Relaxed point defects in MgZr6Sn (P-6m2)

Each is one defect in a periodic cell, named by the atoms that it adds and removes. Nearby atoms may have rearranged, and its site needn't be the most stable one. Unless it was free, the lattice is the bulk crystal's, which may come from another functional.

Pb in place of one Mg atom (Mg5PbSn6Zr36), relaxed in r2SCAN:
48
Lattice="0 0 10.3344 9.4941 5.4814 0 -9.4941 5.4814 0" pbc="T T T"
Pb 0 0 0
Zr -4.778 2.759 0
Zr -1.56 2.761 0
Zr 1.56 2.761 0
Zr 4.778 2.759 0
Zr 0 5.445 0
Zr -6.323 5.452 0
Mg -3.165 5.481 0
Mg 3.165 5.481 0
Zr 6.323 5.452 0
Zr -1.611 8.232 0
Zr 1.611 8.232 0
Zr -1.581 0.913 2.598
Zr 1.581 0.913 2.598
Sn -6.326 3.652 2.586
Zr -3.164 3.664 2.584
Sn 0 3.659 2.586
Zr 3.164 3.664 2.584
Sn 6.326 3.652 2.586
Zr -4.739 6.39 2.584
Zr -1.591 6.39 2.584
Zr 1.591 6.39 2.584
Zr 4.739 6.39 2.584
Zr 0 9.138 2.598
Mg 0 0 5.167
Zr -4.769 2.754 5.167
Zr -1.551 2.769 5.167
Zr 1.551 2.769 5.167
Zr 4.769 2.754 5.167
Zr -6.321 5.44 5.167
Zr 6.321 5.44 5.167
Mg -3.165 5.481 5.167
Zr 0 5.456 5.167
Mg 3.165 5.481 5.167
Zr -1.622 8.236 5.167
Zr 1.622 8.236 5.167
Zr -1.581 0.913 7.737
Zr 1.581 0.913 7.737
Sn -6.326 3.652 7.748
Sn 0 3.659 7.748
Sn 6.326 3.652 7.748
Zr 0 9.138 7.737
Zr -3.164 3.664 7.751
Zr 3.164 3.664 7.751
Zr -4.739 6.39 7.751
Zr -1.591 6.39 7.751
Zr 1.591 6.39 7.751
Zr 4.739 6.39 7.751

Pb in place of one Zr atom (Mg6PbSn6Zr35), relaxed in r2SCAN:
48
Lattice="0 0 10.3344 9.4941 5.4814 0 -9.4941 5.4814 0" pbc="T T T"
Mg 0.024 0.023 0.01
Zr -1.57 2.77 0.004
Zr 1.542 2.77 0.004
Zr -6.295 5.423 0.009
Zr -0.014 5.465 0.004
Mg 3.162 5.458 0.01
Zr -4.674 8.23 0.009
Zr -1.554 0.949 2.585
Zr 1.603 0.952 2.585
Zr 3.147 3.626 2.585
Zr -3.225 3.665 2.586
Sn -0.044 3.685 2.586
Sn 6.406 3.736 2.585
Pb -4.711 6.38 2.585
Zr 1.57 6.361 2.586
Zr 4.733 6.356 2.586
Zr -1.617 6.451 2.585
Sn 3.136 9.037 2.585
Zr 0.032 9.177 2.586
Mg 0.025 0.023 5.161
Zr -1.57 2.77 5.167
Zr 1.543 2.77 5.167
Zr -6.295 5.423 5.162
Zr 6.334 5.433 5.176
Mg -3.155 5.482 5.2
Zr -0.014 5.465 5.167
Mg 3.162 5.458 5.161
Zr -4.674 8.23 5.162
Zr 4.715 8.171 5.19
Zr -1.549 8.284 5.189
Zr 1.631 8.252 5.176
Zr -1.581 0.921 7.753
Zr 1.577 0.923 7.753
Sn -6.321 3.665 7.753
Zr -3.167 3.66 7.753
Sn -0.009 3.665 7.753
Zr 3.158 3.664 7.753
Zr -4.76 6.409 7.752
Zr -1.583 6.403 7.753
Zr 1.581 6.399 7.753
Zr 4.724 6.368 7.753
Sn -3.165 9.132 7.753
Zr 0.017 9.178 7.753
Zr 6.333 5.433 10.329
Mg -3.155 5.482 10.305
Zr 4.715 8.171 10.316
Zr -1.549 8.284 10.316
Zr 1.631 8.252 10.329

Pb in place of one Sn atom (Mg6PbSn5Zr36), relaxed in r2SCAN:
48
Lattice="0 0 10.3344 9.4941 5.4814 0 -9.4941 5.4814 0" pbc="T T T"
Mg 0.005 0.005 0.002
Zr -4.778 2.761 0
Zr -6.322 5.445 0
Zr 6.332 5.445 0
Mg -3.158 5.483 0.002
Mg 3.168 5.483 0.002
Zr -4.706 8.242 0
Zr -1.61 8.247 0
Zr 1.62 8.247 -0.001
Sn -6.325 3.657 2.585
Zr -3.178 3.663 2.585
Pb 0.006 3.657 2.586
Zr 3.189 3.663 2.585
Sn 6.334 3.657 2.585
Zr -7.903 6.378 2.585
Zr -4.737 6.395 2.586
Zr -1.592 6.41 2.585
Zr 1.602 6.412 2.585
Zr 4.748 6.396 2.586
Zr 7.913 6.378 2.585
Zr 0.005 9.144 2.586
Mg 0.005 0.005 5.168
Zr -4.777 2.762 5.171
Zr -1.554 2.757 5.184
Zr 1.563 2.757 5.184
Zr -6.323 5.444 5.17
Zr 6.333 5.444 5.171
Mg -3.157 5.483 5.168
Zr 0.004 5.456 5.184
Mg 3.168 5.483 5.169
Zr -4.706 8.243 5.171
Zr -1.611 8.246 5.17
Zr 1.621 8.247 5.171
Zr -1.571 0.913 7.753
Sn -6.323 3.657 7.753
Zr -3.16 3.664 7.753
Sn 0.006 3.657 7.753
Zr 3.171 3.665 7.753
Sn 6.335 3.658 7.753
Zr -7.911 6.393 7.753
Zr -4.735 6.394 7.752
Zr -1.583 6.397 7.753
Zr 1.595 6.395 7.753
Zr 4.745 6.394 7.752
Zr 0.005 9.147 7.752
Zr -1.553 2.758 10.322
Zr 1.562 2.758 10.322
Zr 0.005 5.456 10.322
